Relaxed structures from a DFT study of an adlayer of PF3 on Al-terminated NiAl(100)

They can include metastable forms and reference structures, such as a clean host or a free molecule. Learned potentials proposed many of the starting structures, and made any amorphous part.

A slab (Al48F3Ni36P), relaxed in rev-vdW-DF2 with the first 48 atoms held:
88
Lattice="10.3862 0 0 -3.9947 9.5872 0 0 0 25" pbc="T T F"
Al 1.997 0.4 6
Al 5.992 1.198 6
Al -0.399 1.997 6
Al 3.595 2.796 6
Al 7.59 3.595 6
Al 1.198 4.394 6
Al 5.193 5.193 6
Al -1.198 5.992 6
Al 2.796 6.791 6
Al 6.791 7.59 6
Al 0.399 8.389 6
Al 4.394 9.188 6
Ni 0 0 7.44
Ni 3.995 0.799 7.44
Ni 7.989 1.598 7.44
Ni 1.598 2.397 7.44
Ni 5.593 3.196 7.44
Ni -0.799 3.995 7.44
Ni 3.196 4.794 7.44
Ni 7.19 5.593 7.44
Ni 0.799 6.392 7.44
Ni 4.794 7.19 7.44
Ni -1.598 7.989 7.44
Ni 2.397 8.788 7.44
Al 1.997 0.4 8.881
Al 5.992 1.198 8.881
Al -0.399 1.997 8.881
Al 3.595 2.796 8.881
Al 7.59 3.595 8.881
Al 1.198 4.394 8.881
Al 5.193 5.193 8.881
Al -1.198 5.992 8.881
Al 2.796 6.791 8.881
Al 6.791 7.59 8.881
Al 0.399 8.389 8.881
Al 4.394 9.188 8.881
Ni 0 0 10.321
Ni 3.995 0.799 10.321
Ni 7.989 1.598 10.321
Ni 1.598 2.397 10.321
Ni 5.593 3.196 10.321
Ni -0.799 3.995 10.321
Ni 3.196 4.794 10.321
Ni 7.19 5.593 10.321
Ni 0.799 6.392 10.321
Ni 4.794 7.19 10.321
Ni -1.598 7.989 10.321
Ni 2.397 8.788 10.321
Al 5.997 1.203 11.748
Al 7.586 3.602 11.75
Al 1.202 4.387 11.75
Al 2.791 6.786 11.748
Al 1.986 0.381 11.79
Al -0.392 1.984 11.779
Al 3.584 2.779 11.763
Al 5.204 5.21 11.763
Al -1.205 6.005 11.779
Al 6.803 7.608 11.79
Al 0.384 8.363 11.761
Al 4.409 9.213 11.761
Ni 4.007 0.737 13.195
Ni 5.574 3.202 13.215
Ni -0.799 3.994 13.207
Ni 3.214 4.787 13.216
Ni 4.781 7.252 13.195
Ni 2.397 8.788 13.158
Ni 7.998 1.629 13.278
Ni 1.581 2.383 13.303
Ni 7.208 5.605 13.304
Ni 0.79 6.359 13.279
Ni 0 0.023 13.353
Ni -1.598 7.965 13.353
Al 2.037 0.412 14.642
Al 5.972 1.155 14.563
Al 3.645 2.75 14.582
Al 7.468 3.583 14.568
Al 1.32 4.405 14.569
Al 5.144 5.239 14.582
Al 2.816 6.833 14.563
Al 6.752 7.576 14.642
Al 0.444 8.361 14.62
Al 4.35 9.214 14.62
Al -0.42 2.065 14.688
Al -1.177 5.922 14.69
F 7.587 3.598 16.367
P -0.799 3.99 16.416
F 1.204 4.386 16.367
F -0.798 3.982 18.029

A slab (Al48F3Ni36P), relaxed in rev-vdW-DF2 with the first 48 atoms held:
88
Lattice="10.3862 0 0 -3.9947 9.5872 0 0 0 25" pbc="T T F"
Al 1.997 0.4 6
Al 5.992 1.198 6
Al -0.399 1.997 6
Al 3.595 2.796 6
Al 7.59 3.595 6
Al 1.198 4.394 6
Al 5.193 5.193 6
Al -1.198 5.992 6
Al 2.796 6.791 6
Al 6.791 7.59 6
Al 0.399 8.389 6
Al 4.394 9.188 6
Ni 0 0 7.44
Ni 3.995 0.799 7.44
Ni 7.989 1.598 7.44
Ni 1.598 2.397 7.44
Ni 5.593 3.196 7.44
Ni -0.799 3.995 7.44
Ni 3.196 4.794 7.44
Ni 7.19 5.593 7.44
Ni 0.799 6.392 7.44
Ni 4.794 7.19 7.44
Ni -1.598 7.989 7.44
Ni 2.397 8.788 7.44
Al 1.997 0.4 8.881
Al 5.992 1.198 8.881
Al -0.399 1.997 8.881
Al 3.595 2.796 8.881
Al 7.59 3.595 8.881
Al 1.198 4.394 8.881
Al 5.193 5.193 8.881
Al -1.198 5.992 8.881
Al 2.796 6.791 8.881
Al 6.791 7.59 8.881
Al 0.399 8.389 8.881
Al 4.394 9.188 8.881
Ni 0 0 10.321
Ni 3.995 0.799 10.321
Ni 7.989 1.598 10.321
Ni 1.598 2.397 10.321
Ni 5.593 3.196 10.321
Ni -0.799 3.995 10.321
Ni 3.196 4.794 10.321
Ni 7.19 5.593 10.321
Ni 0.799 6.392 10.321
Ni 4.794 7.19 10.321
Ni -1.598 7.989 10.321
Ni 2.397 8.788 10.321
Al 1.998 0.399 11.773
Al 5.991 1.192 11.778
Al -0.398 1.996 11.763
Al 3.597 2.8 11.772
Al 7.593 3.593 11.767
Al 1.196 4.397 11.772
Al 5.203 5.187 11.777
Al -1.194 5.996 11.777
Al 2.789 6.796 11.753
Al 6.788 7.587 11.773
Al 0.392 8.394 11.78
Al 4.39 9.188 11.772
Ni 0.002 0.004 13.246
Ni 7.992 1.595 13.234
Ni 1.595 2.395 13.246
Ni -0.795 3.994 13.234
Ni 3.2 4.809 13.231
Ni 4.779 7.181 13.234
Ni 3.99 0.827 13.264
Ni 5.606 3.191 13.257
Ni 7.199 5.583 13.257
Ni 0.814 6.409 13.29
Ni -1.627 7.983 13.264
Ni 2.386 8.767 13.293
Al 1.987 0.407 14.626
Al 6.002 1.196 14.63
Al -0.404 2.001 14.614
Al 3.593 2.831 14.625
Al 7.605 3.586 14.621
Al 1.195 4.381 14.619
Al -1.191 5.984 14.63
Al 2.821 6.772 14.598
Al 6.758 7.578 14.626
Al 0.358 8.416 14.617
Al 4.405 9.197 14.617
Al 5.206 5.185 14.659
P 3.061 6.593 16.999
F 3.015 5.2 17.74
F 4.297 7.224 17.749
F 1.921 7.311 17.832

A slab (Al48F6Ni36P2), relaxed in rev-vdW-DF2 with the first 48 atoms held:
92
Lattice="10.3862 0 0 -3.9947 9.5872 0 0 0 25" pbc="T T F"
Al 1.997 0.4 6
Al 5.992 1.198 6
Al -0.399 1.997 6
Al 3.595 2.796 6
Al 7.59 3.595 6
Al 1.198 4.394 6
Al 5.193 5.193 6
Al -1.198 5.992 6
Al 2.796 6.791 6
Al 6.791 7.59 6
Al 0.399 8.389 6
Al 4.394 9.188 6
Ni 0 0 7.44
Ni 3.995 0.799 7.44
Ni 7.989 1.598 7.44
Ni 1.598 2.397 7.44
Ni 5.593 3.196 7.44
Ni -0.799 3.995 7.44
Ni 3.196 4.794 7.44
Ni 7.19 5.593 7.44
Ni 0.799 6.392 7.44
Ni 4.794 7.19 7.44
Ni -1.598 7.989 7.44
Ni 2.397 8.788 7.44
Al 1.997 0.4 8.881
Al 5.992 1.198 8.881
Al -0.399 1.997 8.881
Al 3.595 2.796 8.881
Al 7.59 3.595 8.881
Al 1.198 4.394 8.881
Al 5.193 5.193 8.881
Al -1.198 5.992 8.881
Al 2.796 6.791 8.881
Al 6.791 7.59 8.881
Al 0.399 8.389 8.881
Al 4.394 9.188 8.881
Ni 0 0 10.321
Ni 3.995 0.799 10.321
Ni 7.989 1.598 10.321
Ni 1.598 2.397 10.321
Ni 5.593 3.196 10.321
Ni -0.799 3.995 10.321
Ni 3.196 4.794 10.321
Ni 7.19 5.593 10.321
Ni 0.799 6.392 10.321
Ni 4.794 7.19 10.321
Ni -1.598 7.989 10.321
Ni 2.397 8.788 10.321
Al 3.58 2.784 11.729
Al 7.578 3.586 11.74
Al 1.193 4.375 11.729
Al 5.21 5.207 11.733
Al 2.803 6.812 11.732
Al 0.395 8.375 11.74
Al 1.976 0.383 11.784
Al 6.002 1.199 11.755
Al -0.406 1.971 11.784
Al -1.202 6.002 11.755
Al 6.815 7.617 11.769
Al 4.409 9.22 11.769
Ni 4.836 7.254 13.129
Ni 3.995 0.76 13.172
Ni 5.55 3.194 13.217
Ni -0.835 3.98 13.172
Ni 3.209 4.814 13.172
Ni 7.222 5.589 13.236
Ni 0.813 6.352 13.216
Ni 2.382 8.816 13.236
Ni 7.986 1.608 13.318
Ni 1.572 2.358 13.294
Ni -1.587 7.99 13.318
Ni 0.018 0.028 13.418
Al 3.589 2.882 14.51
Al 1.28 4.422 14.51
Al 5.179 5.275 14.51
Al 2.877 6.81 14.51
Al 5.917 1.171 14.628
Al 7.441 3.583 14.568
Al -1.194 5.912 14.629
Al 6.794 7.554 14.62
Al 0.445 8.246 14.569
Al 4.36 9.176 14.62
Al 2.086 0.416 14.701
Al -0.419 2.085 14.701
F 3.64 2.786 16.317
F 1.172 4.432 16.316
P 4.027 0.818 16.388
F 7.565 3.633 16.359
P -0.796 4.032 16.387
F 0.442 8.379 16.358
F 4.032 0.832 17.996
F -0.786 4.045 17.995

A slab (Al48F6Ni36P2), relaxed in rev-vdW-DF2 with the first 48 atoms held:
92
Lattice="10.3862 0 0 -3.9947 9.5872 0 0 0 25" pbc="T T F"
Al 1.997 0.4 6
Al 5.992 1.198 6
Al -0.399 1.997 6
Al 3.595 2.796 6
Al 7.59 3.595 6
Al 1.198 4.394 6
Al 5.193 5.193 6
Al -1.198 5.992 6
Al 2.796 6.791 6
Al 6.791 7.59 6
Al 0.399 8.389 6
Al 4.394 9.188 6
Ni 0 0 7.44
Ni 3.995 0.799 7.44
Ni 7.989 1.598 7.44
Ni 1.598 2.397 7.44
Ni 5.593 3.196 7.44
Ni -0.799 3.995 7.44
Ni 3.196 4.794 7.44
Ni 7.19 5.593 7.44
Ni 0.799 6.392 7.44
Ni 4.794 7.19 7.44
Ni -1.598 7.989 7.44
Ni 2.397 8.788 7.44
Al 1.997 0.4 8.881
Al 5.992 1.198 8.881
Al -0.399 1.997 8.881
Al 3.595 2.796 8.881
Al 7.59 3.595 8.881
Al 1.198 4.394 8.881
Al 5.193 5.193 8.881
Al -1.198 5.992 8.881
Al 2.796 6.791 8.881
Al 6.791 7.59 8.881
Al 0.399 8.389 8.881
Al 4.394 9.188 8.881
Ni 0 0 10.321
Ni 3.995 0.799 10.321
Ni 7.989 1.598 10.321
Ni 1.598 2.397 10.321
Ni 5.593 3.196 10.321
Ni -0.799 3.995 10.321
Ni 3.196 4.794 10.321
Ni 7.19 5.593 10.321
Ni 0.799 6.392 10.321
Ni 4.794 7.19 10.321
Ni -1.598 7.989 10.321
Ni 2.397 8.788 10.321
Al 2.001 0.401 11.726
Al 1.195 4.393 11.726
Al -1.22 5.959 11.742
Al 2.796 6.794 11.726
Al 6.791 7.586 11.726
Al 0.421 8.422 11.742
Al 6.008 1.223 11.8
Al -0.42 1.982 11.762
Al 3.617 2.812 11.763
Al 7.574 3.571 11.8
Al 5.187 5.167 11.762
Al 4.401 9.213 11.763
Ni 3.972 0.881 13.236
Ni 1.598 2.397 13.17
Ni -0.775 3.913 13.235
Ni 7.106 5.582 13.235
Ni 0.77 6.41 13.177
Ni 4.793 7.19 13.17
Ni -1.569 7.97 13.176
Ni 2.482 8.798 13.236
Ni 3.19 4.797 13.259
Ni -3.989 9.584 13.258
Ni 8 1.591 13.411
Ni 5.582 3.202 13.411
Al 2.038 0.314 14.513
Al 1.158 4.478 14.513
Al -1.213 5.97 14.51
Al 2.702 6.795 14.514
Al 6.884 7.585 14.512
Al 0.414 8.411 14.51
Al 5.953 1.139 14.645
Al 7.63 3.655 14.645
Al -0.317 1.973 14.682
Al 3.512 2.821 14.684
Al 5.139 5.26 14.682
Al 4.449 9.12 14.683
F 2.034 0.417 16.316
F 1.159 4.374 16.317
F 2.798 6.832 16.316
F 6.787 7.546 16.317
P 1.596 2.396 16.382
P 4.794 7.189 16.382
F 1.596 2.394 17.99
F 4.793 7.19 17.99

A slab (Al48F6Ni36P2), relaxed in rev-vdW-DF2 with the first 48 atoms held:
92
Lattice="10.3862 0 0 -3.9947 9.5872 0 0 0 25" pbc="T T F"
Al 1.997 0.4 6
Al 5.992 1.198 6
Al -0.399 1.997 6
Al 3.595 2.796 6
Al 7.59 3.595 6
Al 1.198 4.394 6
Al 5.193 5.193 6
Al -1.198 5.992 6
Al 2.796 6.791 6
Al 6.791 7.59 6
Al 0.399 8.389 6
Al 4.394 9.188 6
Ni 0 0 7.44
Ni 3.995 0.799 7.44
Ni 7.989 1.598 7.44
Ni 1.598 2.397 7.44
Ni 5.593 3.196 7.44
Ni -0.799 3.995 7.44
Ni 3.196 4.794 7.44
Ni 7.19 5.593 7.44
Ni 0.799 6.392 7.44
Ni 4.794 7.19 7.44
Ni -1.598 7.989 7.44
Ni 2.397 8.788 7.44
Al 1.997 0.4 8.881
Al 5.992 1.198 8.881
Al -0.399 1.997 8.881
Al 3.595 2.796 8.881
Al 7.59 3.595 8.881
Al 1.198 4.394 8.881
Al 5.193 5.193 8.881
Al -1.198 5.992 8.881
Al 2.796 6.791 8.881
Al 6.791 7.59 8.881
Al 0.399 8.389 8.881
Al 4.394 9.188 8.881
Ni 0 0 10.321
Ni 3.995 0.799 10.321
Ni 7.989 1.598 10.321
Ni 1.598 2.397 10.321
Ni 5.593 3.196 10.321
Ni -0.799 3.995 10.321
Ni 3.196 4.794 10.321
Ni 7.19 5.593 10.321
Ni 0.799 6.392 10.321
Ni 4.794 7.19 10.321
Ni -1.598 7.989 10.321
Ni 2.397 8.788 10.321
Al 2.002 0.396 11.742
Al 1.193 4.398 11.742
Al -1.193 5.986 11.726
Al 0.394 8.395 11.726
Al 6 1.222 11.769
Al -0.415 1.99 11.756
Al 3.611 2.804 11.756
Al 7.582 3.572 11.769
Al 5.185 5.182 11.758
Al 2.812 6.798 11.756
Al 6.775 7.583 11.757
Al 4.402 9.199 11.758
Ni 1.598 2.397 13.119
Ni 4.02 0.802 13.236
Ni -0.825 3.992 13.236
Ni 7.194 5.552 13.18
Ni 0.84 6.409 13.216
Ni -1.64 7.972 13.216
Ni 2.393 8.829 13.18
Ni 7.987 1.595 13.33
Ni 5.595 3.199 13.33
Ni 3.176 4.803 13.257
Ni 4.793 7.191 13.298
Ni -3.975 9.578 13.257
Al -1.099 5.99 14.502
Al 0.3 8.391 14.501
Al 1.978 0.428 14.559
Al -0.347 2.044 14.575
Al 3.543 2.75 14.575
Al 1.217 4.366 14.559
Al 5.08 5.188 14.589
Al 2.751 6.882 14.636
Al 6.835 7.499 14.636
Al 4.507 9.194 14.589
Al 5.993 1.164 14.692
Al 7.588 3.63 14.693
F -1.194 5.965 16.317
F 0.392 8.417 16.316
F 5.193 5.2 16.373
P 7.246 5.585 16.4
P 2.342 8.796 16.4
F 4.391 9.181 16.374
F 7.27 5.599 18.008
F 2.317 8.782 18.007

A slab (Al48F6Ni36P2), relaxed in rev-vdW-DF2 with the first 48 atoms held:
92
Lattice="10.3862 0 0 -3.9947 9.5872 0 0 0 25" pbc="T T F"
Al 1.997 0.4 6
Al 5.992 1.198 6
Al -0.399 1.997 6
Al 3.595 2.796 6
Al 7.59 3.595 6
Al 1.198 4.394 6
Al 5.193 5.193 6
Al -1.198 5.992 6
Al 2.796 6.791 6
Al 6.791 7.59 6
Al 0.399 8.389 6
Al 4.394 9.188 6
Ni 0 0 7.44
Ni 3.995 0.799 7.44
Ni 7.989 1.598 7.44
Ni 1.598 2.397 7.44
Ni 5.593 3.196 7.44
Ni -0.799 3.995 7.44
Ni 3.196 4.794 7.44
Ni 7.19 5.593 7.44
Ni 0.799 6.392 7.44
Ni 4.794 7.19 7.44
Ni -1.598 7.989 7.44
Ni 2.397 8.788 7.44
Al 1.997 0.4 8.881
Al 5.992 1.198 8.881
Al -0.399 1.997 8.881
Al 3.595 2.796 8.881
Al 7.59 3.595 8.881
Al 1.198 4.394 8.881
Al 5.193 5.193 8.881
Al -1.198 5.992 8.881
Al 2.796 6.791 8.881
Al 6.791 7.59 8.881
Al 0.399 8.389 8.881
Al 4.394 9.188 8.881
Ni 0 0 10.321
Ni 3.995 0.799 10.321
Ni 7.989 1.598 10.321
Ni 1.598 2.397 10.321
Ni 5.593 3.196 10.321
Ni -0.799 3.995 10.321
Ni 3.196 4.794 10.321
Ni 7.19 5.593 10.321
Ni 0.799 6.392 10.321
Ni 4.794 7.19 10.321
Ni -1.598 7.989 10.321
Ni 2.397 8.788 10.321
Al 7.579 3.585 11.737
Al 1.209 4.404 11.737
Al 0.388 8.379 11.737
Al 4.405 9.198 11.737
Al 2.003 0.406 11.766
Al 5.99 1.206 11.754
Al -0.398 1.99 11.754
Al 3.59 2.79 11.767
Al 5.199 5.199 11.766
Al -1.201 5.999 11.754
Al 2.798 6.783 11.754
Al 6.785 7.583 11.767
Ni 4.029 0.744 13.24
Ni 1.563 2.451 13.239
Ni -0.799 3.994 13.163
Ni 7.225 5.538 13.24
Ni 4.758 7.245 13.239
Ni 2.397 8.788 13.162
Ni 0.031 0.01 13.259
Ni 7.989 1.598 13.271
Ni 5.562 3.186 13.26
Ni 3.227 4.803 13.259
Ni 0.799 6.391 13.27
Ni -1.628 7.979 13.26
Al 1.983 0.456 14.582
Al 5.992 1.107 14.634
Al -0.4 2.089 14.635
Al 3.609 2.74 14.582
Al 7.484 3.545 14.564
Al 1.304 4.444 14.562
Al 5.178 5.25 14.582
Al -1.199 5.901 14.634
Al 2.796 6.882 14.634
Al 6.805 7.534 14.582
Al 0.294 8.339 14.564
Al 4.499 9.237 14.562
F 7.592 3.582 16.362
P -0.797 3.995 16.403
F 1.192 4.406 16.36
F 0.401 8.372 16.362
P 2.399 8.788 16.404
F 4.387 9.198 16.361
F -0.799 3.995 18.011
F 2.4 8.787 18.011

A slab (Al48F9Ni36P3), relaxed in rev-vdW-DF2 with the first 48 atoms held:
96
Lattice="10.3862 0 0 -3.9947 9.5872 0 0 0 25" pbc="T T F"
Al 1.997 0.4 6
Al 5.992 1.198 6
Al -0.399 1.997 6
Al 3.595 2.796 6
Al 7.59 3.595 6
Al 1.198 4.394 6
Al 5.193 5.193 6
Al -1.198 5.992 6
Al 2.796 6.791 6
Al 6.791 7.59 6
Al 0.399 8.389 6
Al 4.394 9.188 6
Ni 0 0 7.44
Ni 3.995 0.799 7.44
Ni 7.989 1.598 7.44
Ni 1.598 2.397 7.44
Ni 5.593 3.196 7.44
Ni -0.799 3.995 7.44
Ni 3.196 4.794 7.44
Ni 7.19 5.593 7.44
Ni 0.799 6.392 7.44
Ni 4.794 7.19 7.44
Ni -1.598 7.989 7.44
Ni 2.397 8.788 7.44
Al 1.997 0.4 8.881
Al 5.992 1.198 8.881
Al -0.399 1.997 8.881
Al 3.595 2.796 8.881
Al 7.59 3.595 8.881
Al 1.198 4.394 8.881
Al 5.193 5.193 8.881
Al -1.198 5.992 8.881
Al 2.796 6.791 8.881
Al 6.791 7.59 8.881
Al 0.399 8.389 8.881
Al 4.394 9.188 8.881
Ni 0 0 10.321
Ni 3.995 0.799 10.321
Ni 7.989 1.598 10.321
Ni 1.598 2.397 10.321
Ni 5.593 3.196 10.321
Ni -0.799 3.995 10.321
Ni 3.196 4.794 10.321
Ni 7.19 5.593 10.321
Ni 0.799 6.392 10.321
Ni 4.794 7.19 10.321
Ni -1.598 7.989 10.321
Ni 2.397 8.788 10.321
Al 1.989 0.396 11.716
Al 5.979 1.178 11.744
Al -0.405 1.974 11.702
Al 3.614 2.806 11.73
Al 7.57 3.586 11.731
Al 1.203 4.418 11.702
Al 5.206 5.214 11.744
Al -1.19 5.995 11.715
Al 2.811 6.823 11.768
Al 6.773 7.583 11.755
Al 0.417 8.397 11.755
Al 4.379 9.156 11.768
Ni 7.96 1.546 13.144
Ni 3.224 4.847 13.144
Ni -1.598 7.989 13.135
Ni 3.959 0.795 13.229
Ni 1.622 2.437 13.152
Ni 5.591 3.196 13.238
Ni -0.824 3.954 13.152
Ni 7.226 5.597 13.229
Ni 0.819 6.424 13.236
Ni 6.371 9.555 13.236
Ni 4.798 7.202 13.359
Ni 2.392 8.777 13.359
Al -0.337 2.004 14.446
Al 1.136 4.388 14.445
Al 1.982 0.509 14.501
Al -1.183 5.883 14.5
Al 5.847 1.197 14.576
Al 3.572 2.906 14.57
Al 7.611 3.486 14.57
Al 5.337 5.196 14.576
Al 6.876 7.634 14.636
Al 0.314 8.345 14.636
Al 2.795 6.734 14.694
Al 4.394 9.246 14.693
F 2.02 0.396 16.299
F -0.428 2.029 16.263
F 1.228 4.365 16.262
F -1.22 5.987 16.296
F 5.968 1.247 16.355
P 8.035 1.641 16.369
P 3.149 4.754 16.368
F 5.216 5.149 16.355
P -1.597 7.989 16.354
F 8.064 1.693 17.971
F 3.115 4.705 17.97
F -1.593 7.986 17.957

A slab (Al48F9Ni36P3), relaxed in rev-vdW-DF2 with the first 48 atoms held:
96
Lattice="10.3862 0 0 -3.9947 9.5872 0 0 0 25" pbc="T T F"
Al 1.997 0.4 6
Al 5.992 1.198 6
Al -0.399 1.997 6
Al 3.595 2.796 6
Al 7.59 3.595 6
Al 1.198 4.394 6
Al 5.193 5.193 6
Al -1.198 5.992 6
Al 2.796 6.791 6
Al 6.791 7.59 6
Al 0.399 8.389 6
Al 4.394 9.188 6
Ni 0 0 7.44
Ni 3.995 0.799 7.44
Ni 7.989 1.598 7.44
Ni 1.598 2.397 7.44
Ni 5.593 3.196 7.44
Ni -0.799 3.995 7.44
Ni 3.196 4.794 7.44
Ni 7.19 5.593 7.44
Ni 0.799 6.392 7.44
Ni 4.794 7.19 7.44
Ni -1.598 7.989 7.44
Ni 2.397 8.788 7.44
Al 1.997 0.4 8.881
Al 5.992 1.198 8.881
Al -0.399 1.997 8.881
Al 3.595 2.796 8.881
Al 7.59 3.595 8.881
Al 1.198 4.394 8.881
Al 5.193 5.193 8.881
Al -1.198 5.992 8.881
Al 2.796 6.791 8.881
Al 6.791 7.59 8.881
Al 0.399 8.389 8.881
Al 4.394 9.188 8.881
Ni 0 0 10.321
Ni 3.995 0.799 10.321
Ni 7.989 1.598 10.321
Ni 1.598 2.397 10.321
Ni 5.593 3.196 10.321
Ni -0.799 3.995 10.321
Ni 3.196 4.794 10.321
Ni 7.19 5.593 10.321
Ni 0.799 6.392 10.321
Ni 4.794 7.19 10.321
Ni -1.598 7.989 10.321
Ni 2.397 8.788 10.321
Al 2.006 0.403 11.727
Al 6 1.195 11.741
Al -0.408 2.001 11.741
Al 3.586 2.793 11.727
Al 7.599 3.599 11.727
Al 1.207 4.391 11.741
Al 5.185 5.197 11.741
Al -1.208 5.989 11.727
Al 2.805 6.795 11.728
Al 6.799 7.587 11.741
Al 0.391 8.392 11.741
Al 4.385 9.184 11.727
Ni 10.385 0 13.142
Ni 5.591 3.195 13.142
Ni 0.798 6.391 13.143
Ni 4.033 0.812 13.234
Ni 7.989 1.597 13.237
Ni 1.559 2.386 13.235
Ni -0.76 4.007 13.234
Ni 3.196 4.794 13.237
Ni 7.152 5.581 13.235
Ni 4.832 7.203 13.234
Ni -1.598 7.989 13.238
Ni 2.358 8.777 13.235
Al 2.095 0.385 14.512
Al 3.497 2.812 14.514
Al 7.688 3.579 14.512
Al -1.296 6.007 14.514
Al 2.894 6.776 14.514
Al 4.295 9.203 14.516
Al 5.959 1.265 14.625
Al -0.367 1.931 14.624
Al 1.166 4.46 14.625
Al 5.226 5.126 14.624
Al 6.758 7.657 14.625
Al 0.432 8.322 14.625
F 1.986 0.37 16.312
F 3.598 2.828 16.313
F 7.579 3.562 16.312
F -1.194 6.022 16.313
F 2.785 6.759 16.314
F 4.399 9.219 16.314
P 10.384 0.001 16.372
P 5.591 3.195 16.372
P 0.798 6.39 16.373
F 10.384 0.001 17.976
F 5.59 3.192 17.975
F 0.797 6.386 17.976
